Relaxed structures: Pna21 ZnSiN2(010) on 4H SiC(11-20)

2 cells of ZnSiN2(010) on 1 of SiC(11-20), with [100] along [1-100]; the film is strained by +1.8% and +0.2% in the plane and −0.6% along its normal. The learned potential PET-MAD placed the film on the substrate, for up to three pairs of terminations. DFT then relaxed up to 6 Å on each side of the interface, with the rest of the substrate held and the rest of the film rigid, and the same atoms of each slab alone.

The interface (48 C, 48 N, 72 Si and 24 Zn atoms), relaxed in r2SCAN+rVV10:
192
Lattice="5.3243 0 0 0 10.0628 0 0 0 50.4" pbc="T T F"
C 2.645 1.851 7.338
C 2.679 6.88 7.342
C 0.902 4.351 7.42
C 4.418 9.383 7.421
Si 2.85 0.123 7.58
Si 1.081 2.62 7.607
Si 2.468 5.153 7.583
Si 4.242 7.652 7.609
Si 3.545 2.509 8.829
Si 1.777 7.544 8.83
C 5.302 1.866 8.876
C 3.55 4.388 8.874
Si 5.302 5.022 8.855
C 0.02 6.898 8.876
C 1.769 9.423 8.873
Si 0.018 10.053 8.857
C 2.665 1.886 10.414
Si 0.885 2.518 10.444
C 0.871 4.41 10.426
Si 2.649 5.029 10.441
C 2.658 6.919 10.413
Si 4.438 7.549 10.445
C 4.45 9.441 10.429
Si 2.672 10.06 10.441
C 5.322 1.882 11.965
Si 3.547 2.513 11.958
C 3.547 4.406 11.962
Si 5.322 5.027 11.964
C 0.002 6.913 11.965
Si 1.776 7.545 11.958
C 1.777 9.437 11.962
Si 0.002 10.059 11.965
C 2.662 1.884 13.499
Si 0.887 2.515 13.499
C 0.887 4.407 13.499
Si 2.662 5.03 13.499
C 2.662 6.916 13.499
Si 4.437 7.546 13.499
C 4.437 9.438 13.499
Si 2.662 10.062 13.499
C 0 1.884 15.036
Si 3.549 2.515 15.036
C 3.549 4.407 15.036
Si 0 5.03 15.036
C 0 6.916 15.036
Si 1.775 7.546 15.036
C 1.775 9.438 15.036
Si 0 10.062 15.036
C 2.662 1.884 16.573
Si 0.887 2.515 16.573
C 0.887 4.407 16.573
Si 2.662 5.03 16.573
C 2.662 6.916 16.573
Si 4.437 7.546 16.573
C 4.437 9.438 16.573
Si 2.662 10.062 16.573
C 0 1.884 18.11
Si 3.549 2.515 18.11
C 3.549 4.407 18.11
Si 0 5.03 18.11
C 0 6.916 18.11
Si 1.775 7.546 18.11
C 1.775 9.438 18.11
Si 0 10.062 18.11
Si 2.672 0.001 19.63
C 2.652 1.887 19.646
Si 2.657 5.028 19.645
C 2.669 6.913 19.64
Si 0.876 2.515 19.656
C 0.878 4.408 19.663
Si 4.444 7.544 19.652
C 4.447 9.438 19.655
C 1.803 9.444 21.147
C 5.294 1.882 21.194
Si 3.518 2.527 21.19
C 3.528 4.41 21.177
Si 5.304 5.029 21.208
C 0.015 6.919 21.193
Si 1.789 7.553 21.167
Si 0.027 10.058 21.194
Si 2.714 0.024 22.666
C 2.61 1.902 22.727
Si 0.82 2.505 22.746
Si 2.636 5.014 22.726
C 2.706 6.895 22.685
Si 4.457 7.551 22.737
C 0.848 4.394 22.78
C 4.479 9.442 22.757
Si 1.846 7.595 24.135
C 1.849 9.435 24.093
C 3.493 4.426 24.232
C 0.037 6.904 24.233
C 5.195 1.866 24.319
Si 3.405 2.573 24.291
Si 5.212 5.031 24.286
Si 0.131 10.044 24.27
N 2.401 2.134 25.712
Zn 2.555 0.063 25.795
Si 0.706 2.544 25.825
Zn 2.484 5.171 25.818
N 2.033 7.181 25.846
N 0.48 4.355 25.917
Si 0.296 7.576 25.932
N 5.231 9.307 25.91
N 5.218 1.829 27.208
N 4.982 6.827 27.31
Si 4.955 0.108 27.395
Zn 3.301 2.605 27.426
Si 5.045 5.089 27.392
Zn 3.126 7.675 27.396
N 3.383 4.611 27.594
N 3.275 9.723 27.614
N 0.633 9.656 28.742
N 0.706 4.619 28.753
Si 2.385 5.115 28.941
Si 2.305 0.109 28.968
Zn 0.552 2.595 28.964
Zn 0.512 7.615 28.972
N 2.438 1.842 29.119
N 2.409 6.855 29.114
N 3.005 9.375 30.347
N 3.048 4.35 30.355
Zn 4.91 0.073 30.49
Si 3.118 2.609 30.514
Zn 4.952 5.111 30.479
Si 3.1 7.631 30.502
N 4.804 2.12 30.661
N 4.789 7.156 30.668
N 2.129 2.123 31.88
N 2.129 7.154 31.88
Si 0.445 2.605 32.047
Si 0.445 7.636 32.047
Zn 2.267 0.08 32.057
Zn 2.267 5.111 32.057
N 0.368 4.348 32.211
N 0.368 9.379 32.211
N 5.087 1.83 33.443
N 5.087 6.861 33.443
Si 5.001 0.087 33.606
Zn 3.176 2.594 33.594
Si 5.001 5.118 33.606
Zn 3.176 7.626 33.594
N 3.313 4.638 33.769
N 3.313 9.669 33.769
N 0.652 4.638 34.988
N 0.652 9.669 34.988
Si 2.338 0.087 35.152
Zn 0.514 2.594 35.163
Si 2.338 5.119 35.152
Zn 0.514 7.626 35.163
N 2.425 1.831 35.312
N 2.425 6.862 35.312
N 3.031 4.348 36.546
N 3.031 9.379 36.546
Zn 4.929 0.081 36.7
Si 3.107 2.604 36.708
Zn 4.929 5.112 36.7
Si 3.107 7.636 36.708
N 4.793 2.124 36.875
N 4.793 7.155 36.875
N 2.129 2.123 38.087
N 2.129 7.154 38.087
Zn 2.265 0.082 38.254
Si 0.445 2.604 38.257
Zn 2.265 5.113 38.254
Si 0.445 7.636 38.257
N 0.367 4.347 38.41
N 0.367 9.379 38.41
N 5.088 1.838 39.657
N 5.088 6.869 39.657
Si 5.008 0.094 39.802
Zn 3.187 2.598 39.751
Si 5.008 5.125 39.802
Zn 3.187 7.629 39.751
N 3.313 4.646 39.952
N 3.313 9.678 39.952
N 0.657 4.635 41.189
N 0.657 9.666 41.189
Si 2.333 0.064 41.359
Zn 0.561 2.608 41.448
Si 2.333 5.096 41.359
Zn 0.561 7.64 41.448
N 2.4 1.81 41.528
N 2.4 6.841 41.528
Si 3.412 2.68 42.587
Si 3.412 7.712 42.587
N 3.069 4.307 42.701
N 3.069 9.338 42.701
Zn 4.821 0.197 42.798
Zn 4.821 5.229 42.798
N 4.854 2.075 43.087
N 4.854 7.106 43.087

The strained slab of Pna21 ZnSiN2(010) alone (48 N, 24 Si and 24 Zn atoms), relaxed in r2SCAN+rVV10:
96
Lattice="5.3243 0 0 0 10.0628 0 0 0 30.72" pbc="T T F"
N 2.196 2.078 6.651
N 2.196 7.109 6.651
Zn 2.168 0.193 6.938
Zn 2.167 5.225 6.938
N 0.406 4.304 7.031
N 0.406 9.335 7.031
Si 0.746 2.677 7.135
Si 0.746 7.709 7.135
N 5.061 1.805 8.203
N 5.061 6.836 8.203
Zn 3.219 2.603 8.295
Zn 3.219 7.634 8.295
Si 4.992 0.059 8.37
Si 4.992 5.09 8.37
N 3.314 4.626 8.547
N 3.314 9.658 8.547
N 0.645 4.643 9.78
N 0.645 9.674 9.781
Si 2.338 0.086 9.933
Si 2.338 5.118 9.933
Zn 0.52 2.593 9.98
Zn 0.52 7.625 9.98
N 2.421 1.828 10.081
N 2.421 6.859 10.081
N 3.026 4.341 11.327
N 3.026 9.372 11.326
Zn 4.925 0.078 11.48
Si 3.101 2.598 11.477
Zn 4.925 5.109 11.48
Si 3.101 7.63 11.477
N 4.787 2.119 11.651
N 4.787 7.151 11.651
N 2.126 2.119 12.861
N 2.126 7.15 12.861
Zn 2.264 0.076 13.039
Si 0.442 2.601 13.029
Zn 2.264 5.107 13.039
Si 0.442 7.632 13.029
N 0.365 4.344 13.193
N 0.365 9.375 13.193
N 5.083 1.826 14.425
N 5.083 6.857 14.425
Si 4.997 0.083 14.587
Zn 3.173 2.591 14.575
Si 4.997 5.115 14.587
Zn 3.173 7.622 14.575
N 3.31 4.634 14.75
N 3.31 9.666 14.75
N 0.648 4.634 15.97
N 0.648 9.666 15.97
Si 2.335 0.083 16.133
Zn 0.511 2.59 16.144
Si 2.335 5.115 16.133
Zn 0.511 7.622 16.144
N 2.421 1.827 16.293
N 2.421 6.859 16.293
N 3.027 4.344 17.528
N 3.027 9.375 17.528
Zn 4.926 0.077 17.681
Si 3.104 2.6 17.69
Zn 4.926 5.108 17.681
Si 3.104 7.632 17.69
N 4.79 2.12 17.856
N 4.79 7.152 17.856
N 2.126 2.119 19.068
N 2.126 7.15 19.068
Zn 2.262 0.078 19.235
Si 0.441 2.601 19.239
Zn 2.262 5.109 19.235
Si 0.441 7.632 19.239
N 0.364 4.344 19.391
N 0.364 9.375 19.391
N 5.084 1.834 20.638
N 5.084 6.865 20.638
Zn 3.183 2.594 20.733
Zn 3.183 7.625 20.733
Si 5.005 0.09 20.783
Si 5.005 5.122 20.783
N 3.31 4.642 20.933
N 3.31 9.674 20.933
N 0.654 4.631 22.171
N 0.654 9.662 22.171
Si 2.33 0.061 22.34
Si 2.33 5.092 22.34
Zn 0.558 2.605 22.43
Zn 0.558 7.636 22.43
N 2.397 1.806 22.509
N 2.397 6.838 22.509
Si 3.408 2.676 23.568
Si 3.408 7.708 23.568
N 3.065 4.303 23.683
N 3.065 9.335 23.683
Zn 4.818 0.194 23.779
Zn 4.818 5.225 23.779
N 4.85 2.071 24.068
N 4.85 7.102 24.068

The interface (48 C, 48 N, 72 Si and 24 Zn atoms), relaxed in r2SCAN+rVV10:
192
Lattice="5.3243 0 0 0 10.0628 0 0 0 50.4" pbc="T T F"
C 2.645 1.851 7.336
C 2.679 6.88 7.341
C 0.902 4.351 7.418
C 4.418 9.383 7.419
Si 2.85 0.123 7.578
Si 1.081 2.62 7.606
Si 2.468 5.153 7.581
Si 4.242 7.652 7.608
Si 3.545 2.509 8.827
Si 1.777 7.544 8.828
C 5.302 1.866 8.874
C 3.55 4.388 8.872
Si 5.302 5.022 8.853
C 0.02 6.898 8.875
C 1.769 9.423 8.872
Si 0.018 10.053 8.855
C 2.665 1.886 10.412
Si 0.885 2.518 10.443
C 0.871 4.41 10.424
Si 2.649 5.029 10.439
C 2.658 6.919 10.411
Si 4.438 7.549 10.443
C 4.45 9.441 10.427
Si 2.672 10.06 10.439
C 5.322 1.882 11.963
Si 3.547 2.513 11.957
C 3.547 4.406 11.96
Si 5.322 5.027 11.963
C 0.002 6.913 11.963
Si 1.776 7.545 11.957
C 1.777 9.437 11.961
Si 0.002 10.059 11.963
C 2.662 1.884 13.497
Si 0.887 2.515 13.497
C 0.887 4.407 13.497
Si 2.662 5.03 13.497
C 2.662 6.916 13.497
Si 4.437 7.546 13.497
C 4.437 9.438 13.497
Si 2.662 10.062 13.497
C 0 1.884 15.034
Si 3.549 2.515 15.034
C 3.549 4.407 15.034
Si 0 5.03 15.034
C 0 6.916 15.034
Si 1.775 7.546 15.034
C 1.775 9.438 15.034
Si 0 10.062 15.034
C 2.662 1.884 16.571
Si 0.887 2.515 16.571
C 0.887 4.407 16.571
Si 2.662 5.03 16.571
C 2.662 6.916 16.571
Si 4.437 7.546 16.571
C 4.437 9.438 16.571
Si 2.662 10.062 16.571
C 0 1.884 18.108
Si 3.549 2.515 18.108
C 3.549 4.407 18.108
Si 0 5.03 18.108
C 0 6.916 18.108
Si 1.775 7.546 18.108
C 1.775 9.438 18.108
Si 0 10.062 18.108
C 2.655 1.883 19.649
Si 0.879 2.515 19.65
C 0.88 4.407 19.642
Si 2.654 5.031 19.631
C 4.445 9.439 19.649
Si 2.668 10.06 19.644
C 2.671 6.918 19.653
Si 4.448 7.548 19.653
C 5.31 1.886 21.189
Si 3.536 2.523 21.183
C 3.527 4.413 21.151
Si 5.304 5.026 21.176
C 0.027 6.913 21.193
Si 1.802 7.559 21.199
C 1.793 9.443 21.175
Si 0.015 10.059 21.19
C 2.619 1.869 22.728
Si 0.862 2.52 22.733
C 0.851 4.411 22.716
Si 2.619 5.039 22.678
Si 4.497 7.546 22.738
C 4.469 9.428 22.735
Si 2.687 10.045 22.725
C 2.712 6.925 22.755
C 3.494 4.403 24.119
C 5.273 1.848 24.226
Si 3.503 2.567 24.189
Si 5.22 5.012 24.23
C 1.819 9.454 24.227
C 0.102 6.894 24.313
Si 1.889 7.607 24.295
Si 0.081 10.039 24.259
N 0.412 4.267 25.703
N 4.736 9.373 25.746
Zn 2.877 0.084 25.806
Zn 2.596 5.012 25.76
Si 4.668 7.639 25.826
Si 5.247 2.625 25.887
N 2.88 7.152 25.864
N 3.383 2.184 25.991
N 0.36 7.165 27.216
N 0.709 2.033 27.28
Zn 0.342 0.034 27.381
Si 2.365 2.602 27.398
Si 2.06 7.64 27.381
Zn 0.398 5.132 27.455
N 2.392 4.319 27.608
N 2.245 9.356 27.593
N 2.849 6.85 28.729
N 3.02 1.813 28.786
Zn 4.897 2.591 28.944
Si 2.999 0.068 28.954
Si 3.027 5.12 28.965
Zn 4.744 7.634 28.965
N 4.721 4.645 29.133
N 4.678 9.652 29.132
N 2.033 9.675 30.346
N 2.055 4.644 30.35
Si 0.347 0.085 30.496
Zn 2.199 2.589 30.496
Si 0.37 5.123 30.511
Zn 2.161 7.633 30.501
N 0.292 1.829 30.662
N 0.26 6.864 30.652
N 4.997 4.346 31.893
N 4.997 9.378 31.893
Zn 3.086 0.079 32.043
Zn 3.086 5.111 32.043
Si 4.911 2.604 32.056
Si 4.911 7.635 32.056
N 3.224 2.123 32.219
N 3.224 7.155 32.219
N 0.562 2.123 33.438
N 0.562 7.155 33.438
Zn 0.425 0.079 33.613
Si 2.249 2.604 33.602
Zn 0.425 5.111 33.613
Si 2.249 7.635 33.602
N 2.335 4.348 33.761
N 2.335 9.379 33.761
N 2.941 1.833 34.996
N 2.941 6.864 34.996
Zn 4.84 2.597 35.15
Zn 4.84 7.629 35.15
Si 3.018 0.089 35.158
Si 3.018 5.121 35.158
N 4.703 4.641 35.325
N 4.703 9.672 35.325
N 2.04 4.639 36.537
N 2.04 9.671 36.537
Si 0.355 0.09 36.704
Zn 2.178 2.596 36.714
Si 0.355 5.121 36.704
Zn 2.178 7.628 36.714
N 0.279 1.833 36.868
N 0.279 6.864 36.868
N 4.997 4.346 38.1
N 4.997 9.378 38.1
Zn 3.095 0.084 38.236
Zn 3.095 5.115 38.236
Si 4.915 2.603 38.265
Si 4.915 7.634 38.265
N 3.228 2.123 38.415
N 3.228 7.155 38.415
N 0.56 2.128 39.651
N 0.56 7.16 39.651
Zn 0.452 0.087 39.773
Si 2.251 2.607 39.792
Zn 0.452 5.118 39.773
Si 2.251 7.638 39.792
N 2.356 4.354 39.949
N 2.356 9.386 39.949
N 2.927 1.837 41.202
N 2.927 6.869 41.202
Si 3.021 0.098 41.374
Zn 4.784 2.609 41.442
Si 3.021 5.129 41.374
Zn 4.784 7.641 41.442
N 4.694 4.621 41.548
N 4.694 9.652 41.548
Si 0.514 0.307 42.601
Si 0.514 5.339 42.601
N 2.035 4.619 42.701
N 2.035 9.65 42.701
Zn 1.926 2.706 42.771
Zn 1.926 7.738 42.771
N 0.259 1.844 43.088
N 0.259 6.876 43.088

The strained slab of Pna21 ZnSiN2(010) alone (48 N, 24 Si and 24 Zn atoms), relaxed in r2SCAN+rVV10:
96
Lattice="5.3243 0 0 0 10.0628 0 0 0 30.72" pbc="T T F"
N 5.017 4.365 6.653
N 5.017 9.396 6.653
Zn 3.331 0.175 6.956
N 3.251 2.099 7.038
Zn 3.331 5.207 6.956
N 3.251 7.13 7.038
Si 4.769 2.821 7.121
Si 4.769 7.852 7.121
N 0.587 2.102 8.186
N 0.587 7.134 8.186
Zn 0.494 0.09 8.297
Zn 0.494 5.121 8.297
Si 2.259 2.607 8.36
Si 2.259 7.639 8.36
N 2.348 4.344 8.54
N 2.348 9.376 8.54
N 2.922 1.831 9.787
N 2.922 6.862 9.787
Si 3.027 0.087 9.944
Si 3.027 5.118 9.944
Zn 4.821 2.597 9.965
Zn 4.821 7.628 9.965
N 4.717 4.641 10.091
N 4.717 9.672 10.091
N 2.049 4.635 11.321
N 2.049 9.666 11.321
Si 0.363 0.08 11.473
Zn 2.178 2.596 11.497
Si 0.363 5.112 11.473
Zn 2.178 7.627 11.497
N 0.279 1.823 11.642
N 0.279 6.855 11.642
N 5.003 4.342 12.874
N 5.003 9.374 12.874
Zn 3.092 0.075 13.024
Si 4.917 2.599 13.036
Zn 3.092 5.107 13.024
Si 4.917 7.631 13.036
N 3.229 2.119 13.2
N 3.229 7.15 13.2
N 0.568 2.119 14.419
N 0.568 7.15 14.419
Zn 0.43 0.075 14.594
Si 2.254 2.6 14.583
Zn 0.43 5.107 14.594
Si 2.254 7.631 14.583
N 2.341 4.343 14.742
N 2.341 9.375 14.742
N 2.947 1.829 15.977
N 2.947 6.86 15.977
Si 3.023 0.085 16.139
Zn 4.845 2.593 16.131
Si 3.023 5.117 16.139
Zn 4.845 7.625 16.131
N 4.709 4.636 16.305
N 4.709 9.668 16.305
N 2.045 4.635 17.517
N 2.045 9.666 17.517
Si 0.361 0.086 17.685
Zn 2.183 2.592 17.695
Si 0.361 5.117 17.685
Zn 2.183 7.624 17.695
N 0.284 1.829 17.849
N 0.284 6.86 17.849
N 5.003 4.342 19.081
N 5.003 9.374 19.081
Zn 3.1 0.079 19.217
Si 4.92 2.599 19.246
Zn 3.1 5.111 19.217
Si 4.92 7.63 19.246
N 3.234 2.119 19.396
N 3.234 7.151 19.396
N 0.565 2.124 20.632
N 0.565 7.156 20.632
Zn 0.458 0.083 20.754
Si 2.256 2.603 20.773
Zn 0.458 5.114 20.754
Si 2.256 7.634 20.773
N 2.361 4.35 20.93
N 2.361 9.381 20.93
N 2.932 1.833 22.183
N 2.932 6.865 22.183
Si 3.026 0.094 22.355
Zn 4.789 2.605 22.423
Si 3.026 5.125 22.355
Zn 4.789 7.637 22.423
N 4.699 4.616 22.529
N 4.699 9.648 22.529
Si 0.52 0.303 23.582
Si 0.52 5.334 23.582
N 2.04 4.614 23.682
N 2.04 9.646 23.682
Zn 1.932 2.702 23.752
Zn 1.932 7.733 23.752
N 0.265 1.84 24.069
N 0.265 6.871 24.069
